Relaxed structures from a DFT study of an adatom of Ni on free-standing monolayer 2H-WS2

They can include metastable forms and reference structures, such as a clean host or a free molecule. Learned potentials proposed many of the starting structures, and made any amorphous part.

A slab (NiS72W36, charge -2, net moment 2 μB), relaxed in r2SCAN+rVV10:
109
Lattice="19.0199 0 0 -9.5099 16.4717 0 0 0 19" pbc="T T F"
S 3.161 1.824 7.65
S 6.337 1.824 7.616
S 9.511 1.824 7.617
S 12.687 1.823 7.648
S 1.576 4.571 7.648
S 4.75 4.572 7.615
S 7.924 4.572 7.603
S 11.099 4.572 7.615
S 14.273 4.571 7.648
S -3.165 7.307 7.637
S -0.006 7.307 7.638
S 3.163 7.321 7.616
S 6.337 7.321 7.604
S 9.511 7.321 7.603
S 12.685 7.321 7.617
S -4.754 10.067 7.622
S -1.586 10.062 7.625
S 1.582 10.066 7.622
S 4.751 10.07 7.616
S 7.924 10.071 7.614
S 11.098 10.07 7.616
S -6.349 12.822 7.637
S -3.174 12.813 7.626
S 0.002 12.812 7.625
S 3.178 12.822 7.638
S 6.338 12.82 7.648
S 9.51 12.82 7.649
S -4.77 15.558 7.637
S -1.586 15.554 7.622
S 1.599 15.558 7.637
S -0.016 1.82 7.749
S -1.586 4.542 7.689
S -7.954 15.572 7.689
S 4.783 15.572 7.689
S 7.924 15.573 7.749
S 15.865 1.82 7.75
W 3.176 -0.002 9.217
W 12.673 0 9.216
W 4.765 2.747 9.181
W 7.923 2.747 9.167
W 11.085 2.746 9.181
W 1.613 2.763 9.224
W 14.232 2.763 9.224
W 0.004 5.494 9.217
W 3.176 5.498 9.181
W 6.343 5.491 9.162
W 9.505 5.492 9.162
W 12.673 5.497 9.181
W 15.845 5.495 9.216
W -4.754 8.237 9.181
W -1.587 8.238 9.19
W 1.585 8.237 9.181
W 4.754 8.235 9.167
W 7.925 8.231 9.162
W 11.091 8.235 9.167
W -6.339 10.98 9.181
W -3.169 10.98 9.181
W -0.002 10.981 9.181
W 3.168 10.979 9.181
W 6.336 10.97 9.181
W 9.513 10.969 9.181
W -7.922 13.72 9.217
W -4.755 13.725 9.191
W -1.585 13.725 9.181
W 1.581 13.725 9.191
W 4.753 13.72 9.216
W 7.922 13.691 9.224
W -3.169 16.47 9.181
W -0.002 16.468 9.181
W -1.584 2.755 9.304
W -9.502 16.465 9.304
W 6.331 16.464 9.304
S 6.351 1.832 10.734
S 9.497 1.833 10.733
S 4.769 4.584 10.731
S 7.924 4.578 10.721
S 11.079 4.583 10.73
S 3.178 7.329 10.734
S 6.342 7.318 10.72
S 9.506 7.318 10.721
S 12.67 7.329 10.732
S 7.924 10.048 10.731
S -4.755 10.066 10.738
S -1.586 10.071 10.742
S 1.583 10.066 10.738
S 4.751 10.053 10.733
S 11.098 10.053 10.733
S -3.166 12.808 10.741
S -0.005 12.808 10.742
S -1.586 15.555 10.738
S 3.213 1.837 10.764
S 12.635 1.837 10.764
S -1.586 4.614 10.803
S 1.614 4.609 10.765
S 14.235 4.609 10.764
S -3.176 7.338 10.753
S 0.004 7.338 10.752
S -6.328 12.797 10.753
S 3.156 12.797 10.752
S 6.324 12.768 10.764
S 9.524 12.769 10.763
S -7.891 15.536 10.804
S 4.72 15.536 10.803
S -4.737 15.551 10.754
S 1.566 15.551 10.753
S 0.136 1.909 10.904
S 15.711 1.909 10.904
S 7.925 15.397 10.904
Ni 17.433 0.914 11.397

A slab (NiS72W36, charge -2), relaxed in r2SCAN+rVV10:
109
Lattice="19.0199 0 0 -9.5099 16.4717 0 0 0 19" pbc="T T F"
S 6.335 1.83 7.448
S 9.509 1.83 7.448
S 12.684 1.831 7.448
S 4.753 4.57 7.448
S 7.925 4.575 7.445
S 11.094 4.575 7.445
S 14.265 4.57 7.448
S -3.171 7.317 7.444
S -0.001 7.316 7.449
S 3.17 7.317 7.445
S 6.34 7.319 7.448
S 9.509 7.319 7.445
S 12.678 7.319 7.448
S -4.758 10.066 7.445
S -1.585 10.065 7.442
S 1.584 10.065 7.443
S 4.757 10.066 7.444
S 7.928 10.068 7.448
S 11.091 10.068 7.448
S -3.174 12.812 7.449
S -0.001 12.81 7.443
S 3.173 12.812 7.449
S -1.587 15.557 7.445
S 1.586 15.557 7.444
S -0.001 1.817 7.466
S 3.164 1.826 7.468
S 15.855 1.826 7.468
S -1.585 4.568 7.454
S 1.584 4.569 7.454
S -6.345 12.814 7.454
S 6.344 12.814 7.454
S 9.509 12.817 7.468
S -7.936 15.561 7.466
S -4.761 15.558 7.454
S 4.76 15.558 7.454
S 7.934 15.562 7.466
W -0.001 -0.001 9.017
W 6.342 0.002 9.007
W 12.677 0.002 9.007
W -1.577 2.746 9.025
W 1.576 2.747 9.025
W 4.763 2.749 9.013
W 7.919 2.747 9.005
W 11.099 2.746 9.005
W 14.256 2.749 9.013
W 0 5.485 9.011
W 3.173 5.491 9.007
W 6.339 5.484 9.005
W 9.509 5.49 9.004
W 12.68 5.484 9.005
W 15.845 5.491 9.007
W -4.751 8.237 9.003
W -1.59 8.237 9.003
W 1.589 8.237 9.003
W 4.75 8.238 9.003
W 7.929 8.238 9.005
W 11.09 8.238 9.005
W -3.17 10.975 9.003
W -0.001 10.98 9.001
W 3.17 10.975 9.003
W 6.34 10.976 9.007
W 9.51 10.97 9.013
W 12.678 10.977 9.007
W -7.92 13.732 9.025
W -4.759 13.728 9.011
W -1.581 13.728 9.003
W 1.58 13.728 9.003
W 4.758 13.728 9.011
W 7.918 13.733 9.025
W -6.343 16.462 9.025
W 0 16.466 9.003
W 6.342 16.462 9.025
S 3.171 1.83 10.579
S 6.343 1.83 10.569
S 9.509 1.829 10.561
S 12.676 1.831 10.569
S 15.847 1.83 10.579
S -0.001 1.886 10.641
S -1.591 4.587 10.573
S 1.59 4.587 10.573
S 4.757 4.577 10.569
S 7.926 4.576 10.564
S 11.093 4.576 10.564
S 14.262 4.577 10.569
S -3.171 7.323 10.564
S -0.001 7.323 10.562
S 3.17 7.323 10.564
S 6.339 7.32 10.561
S 9.509 7.318 10.564
S 12.679 7.32 10.561
S -4.753 10.063 10.563
S -1.584 10.066 10.562
S 1.583 10.066 10.561
S 4.752 10.063 10.564
S 7.924 10.061 10.569
S 11.095 10.062 10.569
S -6.332 12.799 10.573
S -3.168 12.809 10.562
S -0.001 12.808 10.562
S 3.166 12.808 10.562
S 6.331 12.799 10.573
S 9.509 12.808 10.579
S -7.876 15.527 10.641
S 7.875 15.528 10.642
S -4.742 15.554 10.573
S -1.582 15.555 10.564
S 1.582 15.555 10.564
S 4.741 15.554 10.573
Ni -0.001 -0.001 11.558

A slab (NiS72W36, charge +2), relaxed in HSE06:
109
Lattice="18.9535 0 0 -9.4768 16.4142 0 0 0 19" pbc="T T F"
S 3.159 1.824 7.437
S 6.318 1.826 7.412
S 9.477 1.826 7.402
S 12.636 1.826 7.412
S 15.795 1.824 7.437
S -1.582 4.566 7.424
S 1.582 4.567 7.424
S 4.741 4.558 7.412
S 7.898 4.56 7.403
S 11.055 4.56 7.403
S 14.213 4.558 7.412
S -3.161 7.297 7.402
S 0 7.298 7.403
S 3.161 7.298 7.402
S 6.321 7.293 7.402
S 9.477 7.293 7.403
S 12.633 7.293 7.402
S -4.737 10.027 7.402
S -1.579 10.031 7.397
S 1.579 10.031 7.397
S 4.737 10.027 7.402
S 7.9 10.029 7.412
S 11.054 10.029 7.412
S -6.313 12.76 7.424
S -3.156 12.765 7.403
S 0 12.766 7.397
S 3.156 12.765 7.403
S 6.313 12.76 7.424
S 9.477 12.765 7.437
S -4.73 15.5 7.424
S -1.576 15.502 7.402
S 1.576 15.502 7.402
S 4.731 15.5 7.424
S 0 1.825 7.472
S -7.896 15.501 7.472
S 7.895 15.501 7.471
W 3.187 0 8.997
W 6.333 0.001 8.969
W 9.477 0.001 8.961
W 12.621 0 8.969
W 15.767 0 8.997
W 4.744 2.738 8.979
W 7.901 2.738 8.964
W 11.053 2.738 8.964
W 14.21 2.738 8.979
W -1.592 2.759 8.997
W 1.593 2.759 8.997
W -3.167 5.483 8.969
W 0 5.486 8.974
W 3.167 5.483 8.969
W 6.322 5.473 8.964
W 9.477 5.471 8.962
W 12.632 5.473 8.964
W -1.58 8.211 8.96
W 1.58 8.211 8.96
W 4.74 8.206 8.961
W 7.898 8.202 8.964
W 11.056 8.202 8.964
W 14.214 8.206 8.96
W -6.311 10.929 8.969
W -3.155 10.939 8.959
W 0 10.942 8.956
W 3.156 10.939 8.96
W 6.311 10.929 8.969
W 9.477 10.936 8.979
W -7.884 13.655 8.997
W -4.725 13.67 8.974
W -1.575 13.677 8.96
W 1.575 13.677 8.96
W 4.725 13.67 8.974
W 7.884 13.654 8.997
W -9.478 16.413 9.033
S 3.179 1.835 10.545
S 6.333 1.825 10.528
S 9.477 1.824 10.522
S 12.621 1.825 10.528
S 15.775 1.835 10.545
S -1.591 4.6 10.534
S 1.591 4.6 10.535
S 4.748 4.571 10.528
S 7.901 4.561 10.522
S 11.053 4.561 10.522
S 14.206 4.571 10.528
S -3.161 7.308 10.522
S 0 7.314 10.524
S 3.162 7.308 10.522
S 6.319 7.294 10.522
S 9.477 7.291 10.522
S 12.635 7.294 10.522
S -4.728 10.022 10.522
S -1.576 10.032 10.517
S 1.576 10.032 10.518
S 4.729 10.022 10.522
S 7.891 10.016 10.528
S 11.063 10.016 10.528
S -6.288 12.735 10.534
S 6.288 12.735 10.534
S 9.477 12.743 10.545
S -3.142 12.757 10.524
S 0 12.762 10.518
S 3.142 12.756 10.524
S -7.829 15.463 10.55
S -4.697 15.491 10.534
S -1.567 15.498 10.522
S 1.567 15.498 10.522
S 4.697 15.491 10.534
S 7.829 15.463 10.55
S 0.001 1.901 10.551
Ni 9.476 16.412 11.603

A slab (NiS72W36, charge +2, net moment 2 μB), relaxed in HSE06:
109
Lattice="18.9535 0 0 -9.4768 16.4142 0 0 0 19" pbc="T T F"
S -0.002 1.819 7.338
S 3.16 1.824 7.316
S 6.314 1.822 7.298
S 9.473 1.825 7.29
S 12.638 1.825 7.295
S 15.793 1.82 7.308
S 1.581 4.549 7.307
S -1.578 4.556 7.303
S 4.735 4.556 7.298
S 7.898 4.56 7.29
S 11.055 4.555 7.287
S 14.211 4.558 7.294
S -3.159 7.291 7.287
S -0.002 7.291 7.293
S 3.161 7.295 7.293
S 6.317 7.29 7.29
S 9.472 7.295 7.288
S 12.637 7.296 7.286
S -4.742 10.032 7.287
S -1.577 10.033 7.288
S 1.582 10.029 7.29
S 4.737 10.034 7.293
S 7.9 10.032 7.295
S 11.053 10.028 7.294
S -6.32 12.77 7.303
S -3.163 12.767 7.293
S -0.001 12.769 7.29
S 3.169 12.773 7.297
S 6.327 12.768 7.311
S 9.473 12.766 7.308
S -7.901 15.502 7.338
S -4.747 15.508 7.307
S -1.578 15.505 7.293
S 1.582 15.5 7.293
S 4.745 15.509 7.311
S 7.907 15.508 7.341
W 9.479 5.472 8.848
W 12.629 5.474 8.849
W -4.736 8.208 8.847
W -1.583 8.209 8.848
W 11.055 8.2 8.849
W -3.16 10.938 8.848
W 0.003 10.944 8.848
W 0.005 0.002 8.889
W 3.168 0.008 8.884
W 9.48 0.002 8.851
W 12.629 0.005 8.858
W 15.787 0.015 8.883
W 1.591 2.739 8.884
W 4.745 2.739 8.867
W 7.896 2.738 8.853
W 11.054 2.734 8.851
W 14.212 2.739 8.862
W 17.352 2.744 8.876
W 0.003 5.473 8.861
W 3.159 5.475 8.858
W 6.319 5.468 8.853
W 15.79 5.474 8.853
W 1.579 8.205 8.851
W 4.742 8.208 8.851
W 7.895 8.206 8.851
W 3.157 10.946 8.852
W 6.318 10.934 8.858
W 9.478 10.937 8.862
W 12.636 10.938 8.854
W -4.735 13.679 8.861
W -1.581 13.68 8.851
W 1.581 13.676 8.852
W 4.743 13.68 8.866
W 7.906 13.664 8.883
W 11.053 13.654 8.876
W -3.156 16.412 8.858
S 3.177 1.834 10.438
S 6.328 1.822 10.419
S 9.474 1.825 10.411
S 12.627 1.829 10.418
S 15.776 1.838 10.437
S -1.588 4.581 10.422
S 1.587 4.577 10.427
S 4.742 4.568 10.419
S 7.902 4.562 10.411
S 11.054 4.558 10.41
S 14.205 4.57 10.413
S -3.161 7.298 10.41
S -0.004 7.303 10.412
S 3.162 7.303 10.413
S 6.318 7.292 10.411
S 9.474 7.293 10.41
S 12.638 7.297 10.408
S -4.737 10.027 10.41
S -1.577 10.033 10.407
S 1.578 10.029 10.41
S 4.732 10.028 10.414
S 7.897 10.021 10.418
S 11.06 10.016 10.413
S -6.304 12.749 10.422
S 6.311 12.747 10.426
S 9.479 12.742 10.437
S -3.153 12.759 10.412
S -0.002 12.766 10.41
S 3.157 12.766 10.417
S -4.72 15.499 10.427
S -1.571 15.502 10.413
S 1.575 15.498 10.414
S 4.718 15.505 10.426
S -0.014 1.888 10.454
S -7.848 15.458 10.454
S 7.856 15.479 10.46
Ni 0.028 0.016 11.714

A slab (NiS72W36, charge +1, net moment 1 μB), relaxed in HSE06:
109
Lattice="18.9535 0 0 -9.4768 16.4142 0 0 0 19" pbc="T T F"
S 3.163 1.823 7.324
S 6.319 1.824 7.312
S 9.479 1.824 7.307
S 12.64 1.825 7.316
S 15.797 1.822 7.331
S -1.581 4.552 7.323
S 1.582 4.557 7.318
S 4.741 4.557 7.309
S 7.9 4.558 7.304
S 11.059 4.558 7.307
S 14.217 4.555 7.316
S -3.16 7.293 7.309
S -0.001 7.291 7.309
S 3.16 7.295 7.303
S 6.32 7.294 7.302
S 9.479 7.293 7.304
S 12.637 7.293 7.307
S -4.74 10.032 7.309
S -1.582 10.032 7.306
S 1.579 10.031 7.303
S 4.739 10.03 7.303
S 7.901 10.03 7.309
S 11.056 10.03 7.312
S -6.326 12.77 7.326
S -3.167 12.771 7.314
S -0.002 12.769 7.306
S 3.162 12.77 7.309
S 6.321 12.766 7.318
S 9.479 12.764 7.324
S -4.746 15.507 7.326
S -1.581 15.504 7.309
S 1.581 15.504 7.309
S 4.744 15.507 7.323
S 0.001 1.819 7.353
S -7.904 15.506 7.357
S 7.902 15.504 7.353
W -0.003 0.001 8.903
W 3.169 0.017 8.897
W 6.323 0.002 8.874
W 9.477 0.001 8.866
W 12.632 0 8.874
W 15.784 0.006 8.898
W 1.6 2.745 8.889
W 4.746 2.74 8.877
W 7.901 2.737 8.866
W 11.056 2.736 8.868
W 14.213 2.737 8.883
W 17.363 2.742 8.898
W -3.161 5.475 8.874
W 0.001 5.473 8.875
W 3.165 5.476 8.867
W 6.322 5.472 8.863
W 9.478 5.47 8.864
W 12.635 5.471 8.868
W -4.739 8.206 8.866
W -1.58 8.208 8.866
W 1.58 8.208 8.863
W 4.74 8.206 8.861
W 7.899 8.203 8.863
W 11.057 8.203 8.866
W -3.16 10.943 8.868
W -0.001 10.943 8.863
W 3.159 10.941 8.863
W 6.316 10.935 8.868
W 9.477 10.934 8.877
W 12.636 10.937 8.874
W -4.741 13.68 8.881
W -1.58 13.679 8.868
W 1.578 13.679 8.866
W 4.738 13.677 8.875
W 7.899 13.656 8.889
W 11.047 13.661 8.897
S 3.179 1.841 10.449
S 6.33 1.828 10.431
S 9.478 1.824 10.426
S 12.626 1.824 10.434
S -1.585 4.58 10.439
S 1.592 4.581 10.435
S 4.747 4.57 10.427
S 7.901 4.561 10.423
S 11.054 4.561 10.426
S 14.21 4.567 10.433
S -3.16 7.301 10.427
S 0.002 7.303 10.426
S 3.162 7.302 10.422
S 6.319 7.295 10.421
S 9.477 7.291 10.423
S 12.636 7.294 10.426
S -4.735 10.026 10.428
S -1.578 10.032 10.423
S 1.579 10.031 10.421
S 4.734 10.025 10.422
S 7.893 10.018 10.428
S 11.059 10.019 10.431
S -6.31 12.749 10.441
S 6.305 12.745 10.435
S 9.472 12.741 10.449
S -3.155 12.764 10.43
S 0 12.765 10.423
S 3.153 12.761 10.426
S -4.719 15.504 10.441
S -1.574 15.502 10.428
S 1.574 15.5 10.427
S 4.717 15.497 10.439
S 15.782 1.831 10.453
S 0.014 1.893 10.467
S -7.851 15.475 10.474
S 7.845 15.455 10.467
Ni 18.927 0.016 11.698

A slab (NiS72W36), relaxed in HSE06:
109
Lattice="18.9535 0 0 -9.4768 16.4142 0 0 0 19" pbc="T T F"
S 6.315 1.824 7.448
S 9.477 1.824 7.444
S 12.638 1.824 7.449
S 4.738 4.556 7.448
S 7.897 4.559 7.445
S 11.057 4.559 7.445
S 14.216 4.556 7.448
S -3.159 7.294 7.444
S 0 7.292 7.445
S 3.159 7.294 7.444
S 6.319 7.294 7.444
S 9.477 7.295 7.445
S 12.635 7.294 7.444
S -4.739 10.031 7.444
S -1.579 10.03 7.442
S 1.58 10.03 7.442
S 4.739 10.031 7.444
S 7.9 10.032 7.448
S 11.054 10.032 7.448
S -3.161 12.768 7.445
S 0 12.766 7.442
S 3.162 12.768 7.445
S -1.58 15.502 7.444
S 1.58 15.502 7.444
S 0 1.814 7.478
S 3.158 1.822 7.46
S 15.796 1.822 7.46
S -1.579 4.555 7.453
S 1.579 4.555 7.453
S -6.321 12.768 7.453
S 6.321 12.768 7.453
S 9.477 12.768 7.46
S -7.905 15.506 7.478
S -4.742 15.503 7.453
S 4.742 15.504 7.453
S 7.905 15.506 7.479
W 0 -0.001 9.029
W 3.168 0.006 9.022
W 6.321 -0.001 9.005
W 9.477 -0.001 9.002
W 12.632 -0.001 9.005
W 15.786 0.006 9.022
W 1.589 2.74 9.021
W 4.741 2.737 9.012
W 7.898 2.736 9.004
W 11.056 2.736 9.004
W 14.213 2.737 9.012
W 17.365 2.74 9.022
W -3.16 5.474 9.005
W 0 5.472 9.009
W 3.161 5.474 9.005
W 6.319 5.471 9.003
W 9.477 5.471 9.002
W 12.635 5.471 9.004
W -4.738 8.207 9.001
W -1.579 8.208 9.001
W 1.58 8.208 9.001
W 4.739 8.207 9.001
W 7.898 8.206 9.003
W 11.056 8.206 9.003
W -6.316 10.939 9.005
W -3.158 10.942 9.001
W 0 10.942 9
W 3.158 10.942 9.001
W 6.316 10.939 9.005
W 9.477 10.939 9.012
W -4.737 13.677 9.009
W -1.578 13.678 9.001
W 1.579 13.678 9.001
W 4.737 13.677 9.009
W 7.898 13.667 9.021
W 11.056 13.667 9.021
S 3.167 1.828 10.579
S 6.324 1.823 10.565
S 9.477 1.823 10.561
S 12.63 1.823 10.565
S 15.787 1.828 10.579
S 0 1.892 10.623
S -1.585 4.572 10.569
S 1.585 4.572 10.569
S 4.742 4.564 10.565
S 7.899 4.56 10.561
S 11.055 4.56 10.561
S 14.212 4.564 10.565
S -3.159 7.299 10.561
S 0 7.3 10.561
S 3.16 7.299 10.561
S 6.318 7.295 10.561
S 9.477 7.293 10.561
S 12.636 7.295 10.561
S -4.735 10.028 10.561
S -1.578 10.031 10.559
S 1.579 10.031 10.559
S 4.735 10.028 10.561
S 7.895 10.025 10.565
S 11.059 10.025 10.565
S -6.309 12.755 10.569
S -3.154 12.764 10.562
S 0 12.765 10.559
S 3.155 12.764 10.562
S 6.31 12.755 10.569
S 9.477 12.757 10.578
S -7.838 15.467 10.623
S -4.724 15.5 10.569
S -1.576 15.5 10.561
S 1.576 15.5 10.561
S 4.725 15.5 10.569
S 7.838 15.467 10.623
Ni 0 -0.001 11.558

A slab (NiS72W36, charge +1, net moment 1 μB), relaxed in rev-vdW-DF2:
109
Lattice="19.0394 0 0 -9.5197 16.4886 0 0 0 19" pbc="T T F"
S 0 1.835 7.436
S 3.175 1.833 7.414
S 6.346 1.834 7.401
S 9.52 1.834 7.395
S 12.693 1.834 7.401
S 15.864 1.833 7.414
S -1.588 4.584 7.407
S 1.589 4.584 7.407
S 4.762 4.579 7.401
S 7.934 4.581 7.395
S 11.106 4.58 7.395
S 14.278 4.579 7.401
S -3.175 7.329 7.395
S 0 7.328 7.396
S 3.175 7.329 7.395
S 6.348 7.327 7.395
S 9.52 7.327 7.395
S 12.691 7.327 7.395
S -4.759 10.074 7.395
S -1.587 10.076 7.393
S 1.587 10.076 7.392
S 4.76 10.074 7.395
S 7.935 10.076 7.401
S 11.105 10.075 7.401
S -6.344 12.821 7.408
S -3.173 12.824 7.396
S 0 12.824 7.392
S 3.173 12.824 7.396
S 6.344 12.821 7.407
S 9.52 12.823 7.414
S -7.93 15.571 7.436
S -4.756 15.572 7.407
S -1.585 15.573 7.395
S 1.585 15.573 7.395
S 4.755 15.572 7.407
S 7.93 15.571 7.436
W 0 -0.001 8.993
W 3.191 0.004 8.993
W 6.355 0.001 8.975
W 9.52 0.001 8.97
W 12.684 0.001 8.975
W 15.848 0.004 8.993
W 11.104 2.75 8.972
W 1.599 2.761 8.993
W 4.764 2.75 8.983
W 7.935 2.75 8.972
W 14.275 2.75 8.983
W 17.44 2.761 8.993
W -3.179 5.503 8.975
W 0 5.503 8.98
W 3.179 5.503 8.976
W 6.349 5.497 8.972
W 9.52 5.496 8.971
W 12.69 5.497 8.972
W -4.761 8.243 8.971
W -1.587 8.246 8.97
W 1.587 8.246 8.97
W 4.761 8.243 8.971
W 7.934 8.241 8.972
W 11.106 8.241 8.972
W -6.343 10.984 8.976
W -3.172 10.99 8.97
W 0 10.992 8.968
W 3.172 10.99 8.97
W 6.343 10.984 8.975
W 9.52 10.987 8.983
W -4.754 13.737 8.979
W -1.584 13.74 8.97
W 1.584 13.74 8.97
W 4.754 13.737 8.979
W 7.928 13.723 8.993
W 11.112 13.723 8.993
S 9.52 1.832 10.548
S 7.936 4.581 10.548
S 11.104 4.581 10.548
S -3.175 7.335 10.548
S 0 7.338 10.549
S 3.175 7.336 10.548
S 6.347 7.328 10.548
S 9.52 7.325 10.548
S 12.692 7.328 10.548
S -4.754 10.071 10.548
S -1.585 10.077 10.545
S 1.585 10.077 10.545
S 4.754 10.071 10.548
S -3.164 12.819 10.549
S 0 12.822 10.545
S 3.164 12.819 10.549
S -1.579 15.57 10.548
S 1.579 15.57 10.548
S 3.186 1.839 10.564
S 6.356 1.833 10.552
S 12.683 1.833 10.552
S 15.854 1.839 10.564
S 0 1.897 10.581
S -1.595 4.604 10.557
S 1.595 4.604 10.557
S 4.766 4.588 10.552
S 14.273 4.588 10.552
S 7.929 10.067 10.552
S 11.11 10.067 10.552
S -6.329 12.805 10.557
S 6.33 12.805 10.557
S 9.52 12.81 10.564
S -7.877 15.54 10.581
S 7.876 15.54 10.581
S -4.734 15.568 10.557
S 4.734 15.568 10.556
Ni 19.037 0 11.608

A slab (NiS72W36), relaxed in rev-vdW-DF2:
109
Lattice="19.0394 0 0 -9.5197 16.4886 0 0 0 19" pbc="T T F"
S 3.172 1.831 7.443
S 6.344 1.833 7.433
S 9.52 1.833 7.429
S 12.696 1.833 7.433
S 15.868 1.831 7.444
S -1.586 4.577 7.438
S 1.586 4.577 7.437
S 4.759 4.577 7.433
S 7.933 4.58 7.429
S 11.107 4.58 7.429
S 14.28 4.577 7.433
S -3.173 7.327 7.428
S 0 7.325 7.43
S 3.174 7.328 7.428
S 6.347 7.328 7.429
S 9.52 7.329 7.429
S 12.693 7.328 7.429
S -4.76 10.076 7.428
S -1.587 10.076 7.426
S 1.587 10.076 7.426
S 4.76 10.077 7.428
S 7.935 10.078 7.433
S 11.104 10.078 7.433
S -6.349 12.826 7.437
S -3.176 12.826 7.429
S 0 12.824 7.426
S 3.176 12.826 7.43
S 6.349 12.826 7.437
S 9.52 12.826 7.444
S -4.763 15.574 7.437
S -1.587 15.573 7.428
S 1.587 15.573 7.428
S 4.762 15.573 7.438
S 0 1.826 7.461
S -7.938 15.575 7.46
S 7.938 15.575 7.461
W 0 0 9.02
W 3.183 0.006 9.023
W 6.35 0 9.007
W 9.52 0 9.003
W 12.689 0 9.007
W 15.857 0.006 9.024
W 4.762 2.749 9.014
W 7.934 2.749 9.005
W 11.106 2.748 9.005
W 14.278 2.749 9.015
W 1.596 2.753 9.023
W 17.443 2.753 9.024
W -3.175 5.499 9.007
W 0 5.498 9.011
W 3.175 5.499 9.007
W 6.347 5.497 9.005
W 9.52 5.496 9.004
W 12.692 5.496 9.005
W -4.76 8.244 9.003
W -1.587 8.245 9.003
W 1.587 8.245 9.003
W 4.76 8.244 9.003
W 7.933 8.243 9.005
W 11.106 8.243 9.005
W -6.344 10.989 9.007
W -3.172 10.992 9.003
W 0 10.992 9.001
W 3.173 10.992 9.003
W 6.344 10.989 9.007
W 9.52 10.99 9.015
W -4.758 13.74 9.011
W -1.586 13.74 9.003
W 1.586 13.74 9.003
W 4.758 13.739 9.011
W 7.934 13.729 9.023
W 11.106 13.729 9.023
S 3.18 1.836 10.598
S 6.352 1.832 10.584
S 9.52 1.831 10.58
S 12.687 1.832 10.584
S 15.859 1.836 10.598
S 0 1.904 10.645
S -1.592 4.594 10.589
S 1.593 4.594 10.589
S 4.763 4.585 10.584
S 7.934 4.581 10.58
S 11.105 4.581 10.58
S 14.277 4.585 10.584
S -3.174 7.332 10.58
S 0 7.333 10.58
S 3.174 7.332 10.58
S 6.346 7.328 10.579
S 9.52 7.327 10.58
S 12.694 7.328 10.58
S -4.756 10.074 10.58
S -1.585 10.077 10.578
S 1.586 10.077 10.578
S 4.756 10.074 10.58
S 7.93 10.071 10.584
S 11.109 10.071 10.584
S -6.337 12.812 10.588
S -3.169 12.822 10.58
S 0 12.823 10.578
S 3.169 12.822 10.581
S 6.338 12.812 10.589
S 9.52 12.816 10.598
S -7.87 15.536 10.644
S 7.87 15.536 10.645
S -4.745 15.571 10.588
S -1.583 15.571 10.58
S 1.582 15.571 10.58
S 4.745 15.571 10.589
Ni -9.518 16.486 11.574
